Relaxed structures from a DFT study of SiCl4 adsorbed on bare rutile TiO2(110)

They can include metastable forms and reference structures, such as a clean host or a free molecule. Learned potentials proposed many of the starting structures, and made any amorphous part.

A slab (Cl4H12O78SiTi36), relaxed in r2SCAN+rVV10 with the first 54 atoms held:
131
Lattice="10.9719 0 0 3.3121 10.4601 0 0 0 31" pbc="T T F"
H 0.693 0.504 5
H 3.074 2.247 5
H 5.455 3.991 5
H 7.835 5.734 5
H 10.216 7.477 5
H 12.597 9.221 5
H 6.201 1.511 5.433
O 2.484 1.582 5.391
O 4.865 3.325 5.391
H 8.581 3.255 5.433
H 10.962 4.998 5.433
O 7.245 5.068 5.391
H 2.371 6.741 5.433
O 9.626 6.812 5.391
H 4.751 8.485 5.433
O 12.007 8.555 5.391
H 7.132 10.228 5.433
O 3.415 10.299 5.391
O 6.676 0.872 6.001
O 9.057 2.615 6.001
O 11.438 4.358 6.001
O 2.846 6.102 6.001
O 5.227 7.845 6.001
O 7.608 9.588 6.001
Ti 0 0 7.27
Ti 5.486 0 7.27
O 9.032 0.152 7.27
O 4.321 1.591 7.27
Ti 2.381 1.743 7.27
Ti 7.867 1.743 7.27
O 11.413 1.895 7.27
O 6.701 3.335 7.27
Ti 4.761 3.487 7.27
Ti 10.247 3.487 7.27
O 2.821 3.639 7.27
O 9.082 5.078 7.27
Ti 1.656 5.23 7.27
Ti 7.142 5.23 7.27
O 5.202 5.382 7.27
O 11.463 6.821 7.27
Ti 4.037 6.973 7.27
Ti 9.523 6.973 7.27
O 7.583 7.125 7.27
O 2.871 8.565 7.27
Ti 6.417 8.717 7.27
Ti 11.903 8.717 7.27
O 9.963 8.869 7.27
O 5.252 10.308 7.27
O 6.676 0.872 8.538
O 9.057 2.615 8.538
O 11.438 4.358 8.538
O 2.846 6.102 8.538
O 5.227 7.845 8.538
O 7.608 9.588 8.538
O 2.4 1.73 9.305
O 4.786 3.477 9.305
O 7.167 5.221 9.313
O 9.539 6.958 9.313
O 11.92 8.701 9.306
O 3.334 10.449 9.305
O 8.643 0.691 10.548
Ti 1.232 0.831 10.468
O 11.025 2.435 10.55
Ti 3.616 2.579 10.458
O 2.434 4.179 10.548
Ti 6.001 4.325 10.473
Ti 8.374 6.062 10.49
Ti 10.747 7.8 10.473
Ti 13.131 9.547 10.458
O 4.74 1.03 10.559
O 7.122 2.773 10.564
O 9.502 4.515 10.57
O 4.814 5.923 10.553
O 11.881 6.258 10.564
O 7.194 7.667 10.557
O 3.291 8.003 10.559
O 9.575 9.41 10.553
O 5.671 9.747 10.56
Ti 6.708 0.838 10.684
Ti 9.091 2.579 10.685
Ti 11.472 4.322 10.685
Ti 2.878 6.068 10.684
Ti 5.259 7.811 10.683
Ti 7.641 9.554 10.683
O 2.396 1.737 11.843
O 4.772 3.475 11.837
O 11.924 8.713 11.837
O 3.327 10.453 11.843
O 7.152 5.222 11.857
O 9.54 6.971 11.857
O 6.696 0.856 12.528
O 9.081 2.586 12.528
O 11.467 4.334 12.528
O 2.865 6.085 12.528
O 5.244 7.834 12.527
O 7.623 9.576 12.527
Ti 2.398 1.733 13.636
Ti 4.777 3.475 13.629
Ti 11.922 8.707 13.629
Ti 3.328 10.449 13.636
Ti 7.159 5.219 13.668
Ti 9.54 6.963 13.668
O 6.68 3.351 13.945
O 9.076 5.098 13.915
O 5.234 5.324 13.942
O 11.465 6.855 13.945
O 10.021 8.829 13.942
O 9.083 0.101 13.969
O 4.305 1.615 13.959
Ti 7.886 1.73 14.011
O 11.461 1.842 13.97
Ti 10.267 3.473 14.008
O 2.866 3.583 13.969
Ti 1.676 5.217 14.011
Ti 4.053 6.961 14.011
O 7.629 7.075 13.954
O 2.865 8.595 13.959
Ti 6.432 8.711 14.003
O 5.24 10.336 13.965
Ti 8.817 10.45 14.011
O 6.693 0.86 15.078
O 9.068 2.613 15.076
O 11.447 4.356 15.076
O 2.864 6.091 15.078
O 5.252 7.825 15.074
O 7.631 9.567 15.074
Cl 7.089 5.002 16.606
Cl 9.767 6.96 16.607
Si 8.097 6.434 17.655
Cl 6.931 8.027 17.972
Cl 8.691 5.619 19.398

A slab (Cl4H12O78SiTi36), relaxed in r2SCAN+rVV10 with the first 54 atoms held:
131
Lattice="10.9719 0 0 3.3121 10.4601 0 0 0 31" pbc="T T F"
H 0.693 0.504 5
H 3.074 2.247 5
H 5.455 3.991 5
H 7.835 5.734 5
H 10.216 7.477 5
H 12.597 9.221 5
H 6.201 1.511 5.433
O 2.484 1.582 5.391
O 4.865 3.325 5.391
H 8.581 3.255 5.433
H 10.962 4.998 5.433
O 7.245 5.068 5.391
H 2.371 6.741 5.433
O 9.626 6.812 5.391
H 4.751 8.485 5.433
O 12.007 8.555 5.391
H 7.132 10.228 5.433
O 3.415 10.299 5.391
O 6.676 0.872 6.001
O 9.057 2.615 6.001
O 11.438 4.358 6.001
O 2.846 6.102 6.001
O 5.227 7.845 6.001
O 7.608 9.588 6.001
Ti 0 0 7.27
Ti 5.486 0 7.27
O 9.032 0.152 7.27
O 4.321 1.591 7.27
Ti 2.381 1.743 7.27
Ti 7.867 1.743 7.27
O 11.413 1.895 7.27
O 6.701 3.335 7.27
Ti 4.761 3.487 7.27
Ti 10.247 3.487 7.27
O 2.821 3.639 7.27
O 9.082 5.078 7.27
Ti 1.656 5.23 7.27
Ti 7.142 5.23 7.27
O 5.202 5.382 7.27
O 11.463 6.821 7.27
Ti 4.037 6.973 7.27
Ti 9.523 6.973 7.27
O 7.583 7.125 7.27
O 2.871 8.565 7.27
Ti 6.417 8.717 7.27
Ti 11.903 8.717 7.27
O 9.963 8.869 7.27
O 5.252 10.308 7.27
O 6.676 0.872 8.538
O 9.057 2.615 8.538
O 11.438 4.358 8.538
O 2.846 6.102 8.538
O 5.227 7.845 8.538
O 7.608 9.588 8.538
O 2.403 1.729 9.306
O 4.789 3.476 9.309
O 7.164 5.215 9.314
O 9.54 6.955 9.309
O 11.925 8.703 9.306
O 3.334 10.446 9.307
O 8.644 0.69 10.547
Ti 1.232 0.834 10.467
O 11.027 2.434 10.547
Ti 3.616 2.58 10.461
O 2.435 4.178 10.546
Ti 5.998 4.324 10.483
Ti 8.368 6.059 10.483
Ti 10.749 7.804 10.461
O 9.576 9.408 10.546
Ti 13.134 9.549 10.467
O 4.741 1.029 10.564
O 7.122 2.772 10.571
O 9.502 4.515 10.571
O 4.814 5.923 10.552
O 11.882 6.258 10.564
O 7.194 7.666 10.552
O 3.291 8.002 10.564
O 5.672 9.746 10.564
Ti 6.709 0.836 10.684
Ti 9.091 2.579 10.685
Ti 11.471 4.324 10.684
Ti 2.879 6.068 10.684
Ti 5.26 7.811 10.685
Ti 7.64 9.554 10.684
O 2.396 1.737 11.844
O 4.768 3.481 11.843
O 9.539 6.974 11.843
O 11.918 8.709 11.844
O 3.327 10.453 11.845
O 7.152 5.229 11.864
O 6.702 0.841 12.527
O 9.089 2.581 12.525
O 11.47 4.332 12.527
O 2.87 6.08 12.528
O 5.249 7.826 12.528
O 7.632 9.566 12.528
Ti 2.402 1.73 13.638
Ti 4.783 3.471 13.637
Ti 9.544 6.957 13.637
Ti 11.922 8.701 13.638
Ti 3.332 10.446 13.639
Ti 7.16 5.218 13.679
O 6.69 3.344 13.919
O 9.088 5.101 13.919
O 9.084 0.094 13.971
O 4.311 1.614 13.954
Ti 7.888 1.724 14.008
O 11.464 1.837 13.971
Ti 10.271 3.469 14.007
O 2.869 3.579 13.972
Ti 1.676 5.211 14.012
O 5.245 5.32 13.969
O 11.456 6.846 13.954
Ti 4.054 6.959 14.009
O 7.641 7.074 13.969
O 2.864 8.589 13.957
Ti 6.438 8.705 14.009
O 10.017 8.814 13.972
O 5.242 10.331 13.957
Ti 8.822 10.444 14.012
O 6.694 0.863 15.076
O 9.069 2.611 15.072
O 11.452 4.347 15.076
O 2.86 6.093 15.074
O 5.252 7.823 15.074
O 7.623 9.581 15.074
Cl 7.447 4.83 16.64
Cl 4.561 5.954 17.803
Cl 7.247 7.923 17.799
Si 6.555 6.05 18.031
Cl 7.084 5.332 19.845

A slab (Cl4H12O78SiTi36), relaxed in r2SCAN+rVV10 with the first 54 atoms held:
131
Lattice="10.9719 0 0 3.3121 10.4601 0 0 0 31" pbc="T T F"
H 0.693 0.504 5
H 3.074 2.247 5
H 5.455 3.991 5
H 7.835 5.734 5
H 10.216 7.477 5
H 12.597 9.221 5
H 6.201 1.511 5.433
O 2.484 1.582 5.391
O 4.865 3.325 5.391
H 8.581 3.255 5.433
H 10.962 4.998 5.433
O 7.245 5.068 5.391
H 2.371 6.741 5.433
O 9.626 6.812 5.391
H 4.751 8.485 5.433
O 12.007 8.555 5.391
H 7.132 10.228 5.433
O 3.415 10.299 5.391
O 6.676 0.872 6.001
O 9.057 2.615 6.001
O 11.438 4.358 6.001
O 2.846 6.102 6.001
O 5.227 7.845 6.001
O 7.608 9.588 6.001
Ti 0 0 7.27
Ti 5.486 0 7.27
O 9.032 0.152 7.27
O 4.321 1.591 7.27
Ti 2.381 1.743 7.27
Ti 7.867 1.743 7.27
O 11.413 1.895 7.27
O 6.701 3.335 7.27
Ti 4.761 3.487 7.27
Ti 10.247 3.487 7.27
O 2.821 3.639 7.27
O 9.082 5.078 7.27
Ti 1.656 5.23 7.27
Ti 7.142 5.23 7.27
O 5.202 5.382 7.27
O 11.463 6.821 7.27
Ti 4.037 6.973 7.27
Ti 9.523 6.973 7.27
O 7.583 7.125 7.27
O 2.871 8.565 7.27
Ti 6.417 8.717 7.27
Ti 11.903 8.717 7.27
O 9.963 8.869 7.27
O 5.252 10.308 7.27
O 6.676 0.872 8.538
O 9.057 2.615 8.538
O 11.438 4.358 8.538
O 2.846 6.102 8.538
O 5.227 7.845 8.538
O 7.608 9.588 8.538
O 2.412 1.748 9.296
O 4.777 3.483 9.313
O 7.144 5.213 9.296
O 9.546 6.97 9.295
O 11.922 8.707 9.311
O 3.324 10.448 9.295
Ti 1.24 0.891 10.405
Ti 8.313 6.077 10.405
O 8.642 0.699 10.546
O 11.013 2.443 10.539
O 9.495 4.507 10.539
O 7.191 7.679 10.539
Ti 10.733 7.833 10.485
O 9.569 9.413 10.546
Ti 13.114 9.58 10.485
O 5.682 9.75 10.538
O 4.742 1.017 10.553
Ti 9.068 2.617 10.577
Ti 3.644 2.661 10.577
O 7.132 2.767 10.553
O 2.415 4.192 10.564
Ti 5.906 4.31 10.577
O 4.807 5.945 10.564
O 11.878 6.261 10.559
O 3.291 8.007 10.559
Ti 7.614 9.588 10.575
Ti 6.691 0.861 10.684
Ti 11.451 4.35 10.678
Ti 2.858 6.098 10.682
Ti 5.24 7.835 10.679
O 2.381 1.727 11.829
O 4.776 3.482 11.845
O 7.171 5.235 11.829
O 9.534 6.95 11.825
O 3.345 10.452 11.825
O 11.918 8.71 11.859
O 6.689 0.867 12.537
O 9.065 2.609 12.509
O 11.431 4.354 12.533
O 2.848 6.111 12.534
O 5.243 7.858 12.533
O 7.622 9.587 12.508
Ti 2.401 1.748 13.618
Ti 7.144 5.221 13.618
Ti 9.534 6.953 13.61
Ti 3.341 10.452 13.61
Ti 11.893 8.744 13.686
Ti 7.977 1.827 13.835
Ti 8.695 10.388 13.833
O 9.075 0.146 13.873
O 4.316 1.597 13.913
O 11.46 1.856 13.942
O 6.71 3.35 13.913
O 2.837 3.588 13.922
O 5.258 5.361 13.922
O 7.618 7.078 13.941
O 9.968 8.836 13.873
Ti 10.303 3.508 14.004
O 9.066 5.107 13.951
Ti 1.672 5.245 14.004
O 11.436 6.863 13.955
Ti 4.029 6.971 14.005
O 2.852 8.611 13.956
Ti 6.391 8.678 14.003
O 5.242 10.341 13.95
Ti 4.77 3.488 14.135
O 9.066 2.598 15.026
O 7.633 9.583 15.025
O 11.459 4.363 15.083
O 2.858 6.096 15.077
O 5.228 7.835 15.083
O 6.749 0.787 15.201
Cl 4.796 3.453 16.356
Cl 11.664 9.054 16.504
Si 7.118 0.281 16.687
Cl 8.15 1.631 17.766
Cl 8.83 10.167 17.764
